Relaxed crystal structures

Fe4BeSi2B (I4/mcm), relaxed in r2SCAN:
{"group": "I4/mcm", "cell": {"a": 8.697, "c": 4.256}, "sites": [["Be", "4b", 0, 0.5, 0.25], ["Fe", "16k", 0.0683, 0.2115, 0], ["Si", "8h", 0.1706, 0.6706, 0], ["B", "4a", 0, 0, 0.25]]}
